Relaxed structures: F-43m ZnTe(110) on R-3c Al2O3(0001)

4 cells of ZnTe(110) on 5 of Al2O3(0001), with [1-10] along [10-10]; the film is strained by −2.5% and −4.4% in the plane and +2.5% along its normal. The learned potential PET-MAD placed the film on the substrate, for up to three pairs of terminations. DFT then relaxed up to 6 Å on each side of the interface, with the rest of the substrate held and the rest of the film rigid, and the same atoms of each slab alone.

The interface (80 Al, 120 O, 36 Te and 36 Zn atoms), relaxed in r2SCAN+rVV10:
272
Lattice="0 8.2256 0 -11.8726 -4.1128 0 0 0 50.4" pbc="T T F"
Al -7.123 -1.37 7.063
Al -9.498 2.742 7.063
Al -4.748 2.742 7.063
Al 0.001 2.742 7.063
Al -2.374 6.855 7.063
O -11.069 -2.845 7.256
O -8.802 -1.332 7.255
O -4.053 -1.332 7.255
O -10.998 0.062 7.256
O -6.249 0.062 7.256
O -1.5 0.062 7.256
O -8.694 1.268 7.256
O -3.945 1.268 7.256
O -11.176 2.781 7.255
O -6.427 2.781 7.255
O -1.678 2.781 7.255
O -8.623 4.175 7.256
O -3.874 4.175 7.256
O -6.32 5.381 7.256
O -1.571 5.381 7.256
Al -9.498 -2.743 8.138
Al -7.123 1.37 8.138
Al -2.374 1.37 8.138
Al -4.749 5.483 8.138
Al 0 5.483 8.138
Al -9.498 0 8.402
Al -4.749 0 8.402
Al 0 0 8.402
Al -7.123 4.112 8.402
Al -2.374 4.112 8.402
O -8.02 -2.742 9.403
O -10.239 -1.463 9.402
O -5.489 -1.463 9.402
O -7.861 0.089 9.402
O -3.112 0.089 9.402
O -10.395 1.371 9.403
O -5.646 1.371 9.403
O -0.896 1.371 9.403
O -7.864 2.649 9.402
O -3.115 2.649 9.402
O -10.235 4.202 9.402
O -5.486 4.202 9.402
O -0.737 4.202 9.402
O -3.271 5.484 9.403
O -0.74 6.762 9.402
Al -7.123 -1.372 10.277
Al -9.498 2.741 10.277
Al -4.749 2.741 10.277
Al 0 2.741 10.277
Al -2.374 6.854 10.277
Al -9.498 -2.742 10.734
Al -7.124 1.371 10.734
Al -2.375 1.371 10.734
Al -4.749 5.484 10.734
Al 0 5.484 10.734
O -11.145 -2.631 11.579
O -8.578 -1.371 11.579
O -11.145 -0.111 11.579
O -6.396 -0.111 11.579
O -1.647 -0.111 11.579
O -8.771 1.482 11.579
O -4.022 1.482 11.579
O -10.953 2.742 11.579
O -6.203 2.742 11.579
O -1.454 2.742 11.579
O -8.771 4.001 11.579
O -4.022 4.001 11.579
O -6.396 5.595 11.579
O -1.647 5.595 11.579
O -3.829 6.855 11.579
Al -9.498 0 12.417
Al -4.749 0 12.417
Al 0 0 12.417
Al -7.124 4.113 12.417
Al -2.374 4.113 12.417
Al -7.124 -1.371 12.9
Al -9.498 2.742 12.9
Al -4.749 2.742 12.9
Al 0 2.742 12.9
Al -2.374 6.855 12.9
O -10.225 -1.259 13.738
O -5.476 -1.259 13.738
O -8.044 0 13.738
O -3.295 0 13.738
O -10.225 1.26 13.738
O -5.476 1.26 13.738
O -0.727 1.259 13.738
O -7.851 2.853 13.738
O -3.102 2.853 13.738
O -10.418 4.113 13.738
O -5.669 4.113 13.738
O -0.92 4.113 13.738
O -7.851 5.372 13.738
O -3.102 5.372 13.738
O -0.727 6.966 13.738
Al -9.498 -2.742 14.576
Al -7.124 1.371 14.576
Al -2.374 1.371 14.576
Al -4.749 5.484 14.576
Al 0 5.484 14.576
Al -9.498 0 15.059
Al -4.749 0 15.059
Al 0 0 15.059
Al -7.124 4.113 15.059
Al -2.374 4.113 15.059
O -10.953 -2.742 15.897
O -8.771 -1.482 15.897
O -11.145 0.111 15.897
O -6.396 0.111 15.897
O -1.647 0.111 15.897
O -8.578 1.371 15.897
O -3.829 1.371 15.897
O -11.145 2.631 15.897
O -6.396 2.63 15.897
O -1.647 2.631 15.897
O -8.771 4.224 15.897
O -4.022 4.224 15.897
O -6.203 5.484 15.897
O -1.454 5.484 15.897
O -4.022 6.743 15.897
Al -7.124 -1.371 16.735
Al -9.498 2.742 16.735
Al -4.749 2.742 16.735
Al 0 2.742 16.735
Al -2.374 6.855 16.735
Al -9.498 -2.742 17.218
Al -7.124 1.371 17.218
Al -2.374 1.371 17.218
Al -4.749 5.484 17.218
Al 0 5.484 17.218
O -7.851 -2.631 18.056
O -10.418 -1.371 18.056
O -5.669 -1.371 18.056
O -7.851 -0.111 18.056
O -3.102 -0.111 18.056
O -10.225 1.482 18.056
O -5.476 1.482 18.056
O -0.727 1.482 18.056
O -8.044 2.742 18.056
O -3.295 2.742 18.056
O -10.225 4.001 18.056
O -5.476 4.001 18.056
O -0.727 4.001 18.056
O -3.102 5.595 18.056
O -0.92 6.855 18.056
Al -9.514 0.021 18.896
Al -4.71 0.003 18.916
Al -0.008 -0.002 18.904
Al -7.136 4.082 18.899
Al -2.379 4.117 18.901
Al -7.114 -1.364 19.266
Al -9.51 2.73 19.385
Al -4.743 2.749 19.393
Al -0.015 2.747 19.368
Al -2.369 6.854 19.389
O -11.133 -2.854 20.202
O -4.016 -1.266 20.217
O -10.948 -0.014 20.22
O -1.461 0.017 20.239
O -8.759 1.261 20.215
O -4.032 1.258 20.218
O -1.642 2.834 20.218
O -6.41 2.861 20.227
O -8.585 4.12 20.206
O -3.85 4.141 20.215
O -1.615 5.386 20.227
O -8.689 -1.308 20.262
O -6.301 -0.059 20.321
O -11.137 2.844 20.26
O -6.434 5.492 20.347
Al -9.525 -2.777 21.08
Al -2.359 1.387 21.243
Al -7.145 1.399 21.301
Al -4.699 5.487 21.291
Al -0.013 5.491 21.255
Al -9.506 0.019 21.494
Al -4.706 0.029 21.544
Al -0.016 0.007 21.527
Al -7.115 4.068 21.541
Al -2.364 4.106 21.488
Al -7.065 -1.347 21.888
O -10.202 -1.471 22.298
O -3.086 2.701 22.322
O -5.419 -1.4 22.367
O -7.939 0.07 22.377
O -3.127 0.112 22.372
O -10.393 1.281 22.374
O -5.608 1.356 22.378
O -0.822 1.351 22.418
O -7.9 2.707 22.389
O -10.25 4.212 22.4
O -5.542 4.19 22.383
O -0.803 4.21 22.386
O -3.203 5.424 22.375
O -7.994 5.452 22.393
O -0.707 6.833 22.427
Al -11.854 -1.324 22.802
Al -4.72 2.754 22.841
Al -2.382 6.86 22.79
Al -9.556 2.667 22.884
Zn -9.28 -2.816 23.843
Te -3.892 -1.313 25.305
Te -10.308 -1.069 25.359
Te -3.907 2.831 25.476
Te -9.419 3.106 25.509
Zn -8.505 0.728 25.745
Zn -2.611 0.724 26.04
Zn -2.554 4.909 26.056
Te -6.906 4.988 27.503
Te -6.736 0.705 27.648
Zn -11.022 2.86 27.591
Zn -5.174 -1.397 27.727
Zn -5.398 2.946 27.672
Zn -11.108 -1.321 27.811
Te -0.788 0.746 27.806
Te -0.738 4.919 27.826
Te -3.842 2.857 29.844
Zn -8.016 4.889 29.823
Te -9.657 -1.301 29.945
Te -3.777 -1.258 29.917
Zn -8.135 0.79 29.885
Te -9.677 2.866 29.877
Zn -2.258 0.817 29.969
Zn -2.251 4.897 29.965
Zn -11.107 -1.268 32.112
Zn -5.171 -1.268 32.112
Te -6.731 0.79 32.112
Te -0.795 0.789 32.112
Zn -11.107 2.845 32.112
Zn -5.171 2.845 32.112
Te -6.731 4.902 32.112
Te -0.795 4.902 32.112
Te -9.7 -1.267 34.317
Te -3.763 -1.267 34.317
Zn -8.139 0.789 34.317
Zn -2.203 0.789 34.317
Te -9.7 2.846 34.317
Te -3.763 2.846 34.317
Zn -8.139 4.902 34.317
Zn -2.203 4.902 34.317
Zn -11.107 -1.268 36.523
Zn -5.171 -1.268 36.523
Te -6.731 0.79 36.523
Te -0.795 0.789 36.523
Zn -11.107 2.845 36.523
Zn -5.171 2.845 36.523
Te -6.731 4.902 36.523
Te -0.795 4.902 36.523
Zn -8.16 0.793 38.687
Zn -2.223 0.792 38.687
Zn -8.16 4.905 38.687
Zn -2.223 4.905 38.687
Te -9.729 -1.263 38.758
Te -3.793 -1.263 38.758
Te -9.729 2.85 38.758
Te -3.793 2.85 38.758
Te -6.73 0.798 40.877
Te -0.794 0.798 40.877
Te -6.73 4.911 40.877
Te -0.794 4.911 40.877
Zn -11.081 -1.258 41.04
Zn -5.145 -1.258 41.04
Zn -11.081 2.854 41.04
Zn -5.145 2.855 41.04
Zn -8.634 0.799 42.587
Zn -2.697 0.799 42.587
Zn -8.634 4.912 42.587
Zn -2.697 4.912 42.587
Te -9.898 -1.257 43.375
Te -3.961 -1.257 43.375
Te -9.898 2.856 43.375
Te -3.961 2.856 43.375

The strained slab of F-43m ZnTe(110) alone (36 Te and 36 Zn atoms), relaxed in r2SCAN+rVV10:
72
Lattice="0 8.2256 0 -11.8726 -4.1128 0 0 0 32" pbc="T T F"
Te -9.892 -1.26 6.945
Te -3.956 -1.261 6.945
Te -9.893 2.852 6.944
Te -3.956 2.852 6.943
Zn -8.628 0.795 7.731
Zn -2.691 0.794 7.731
Zn -8.628 4.908 7.731
Zn -2.692 4.908 7.732
Zn -11.078 -1.262 9.278
Zn -5.142 -1.262 9.279
Zn -5.141 2.85 9.278
Zn -11.078 2.85 9.278
Te -6.727 0.794 9.442
Te -0.79 0.794 9.442
Te -6.726 4.907 9.442
Te -0.791 4.907 9.443
Te -9.727 -1.267 11.563
Te -3.791 -1.267 11.563
Zn -8.157 0.788 11.629
Zn -2.221 0.788 11.629
Te -9.727 2.846 11.563
Te -3.791 2.845 11.563
Zn -8.157 4.901 11.629
Zn -2.221 4.901 11.63
Zn -11.107 -1.272 13.794
Zn -5.17 -1.272 13.794
Te -6.731 0.785 13.794
Te -0.795 0.785 13.794
Zn -11.107 2.841 13.794
Zn -5.17 2.841 13.794
Te -6.731 4.898 13.794
Te -0.795 4.898 13.794
Te -9.699 -1.271 16
Te -3.763 -1.271 16
Zn -8.139 0.784 16
Zn -2.202 0.784 16
Te -9.699 2.842 16
Te -3.763 2.842 16
Zn -8.139 4.897 16
Zn -2.202 4.897 16
Zn -11.107 -1.272 18.206
Zn -5.17 -1.272 18.206
Te -6.731 0.785 18.206
Te -0.795 0.785 18.206
Zn -11.107 2.841 18.206
Zn -5.17 2.841 18.206
Te -6.731 4.898 18.206
Te -0.795 4.898 18.206
Te -9.729 -1.267 20.44
Te -3.792 -1.267 20.44
Zn -8.159 0.788 20.369
Zn -2.223 0.788 20.369
Te -9.729 2.846 20.44
Te -3.792 2.845 20.44
Zn -8.159 4.901 20.369
Zn -2.223 4.901 20.369
Te -6.73 0.794 22.559
Te -0.793 0.794 22.559
Te -6.73 4.907 22.559
Te -0.793 4.907 22.559
Zn -11.081 -1.263 22.723
Zn -5.145 -1.263 22.723
Zn -11.081 2.85 22.723
Zn -5.145 2.85 22.723
Zn -8.633 0.794 24.27
Zn -2.697 0.794 24.27
Zn -8.633 4.907 24.27
Zn -2.697 4.907 24.27
Te -9.897 -1.261 25.057
Te -3.961 -1.261 25.057
Te -9.897 2.851 25.057
Te -3.961 2.851 25.057
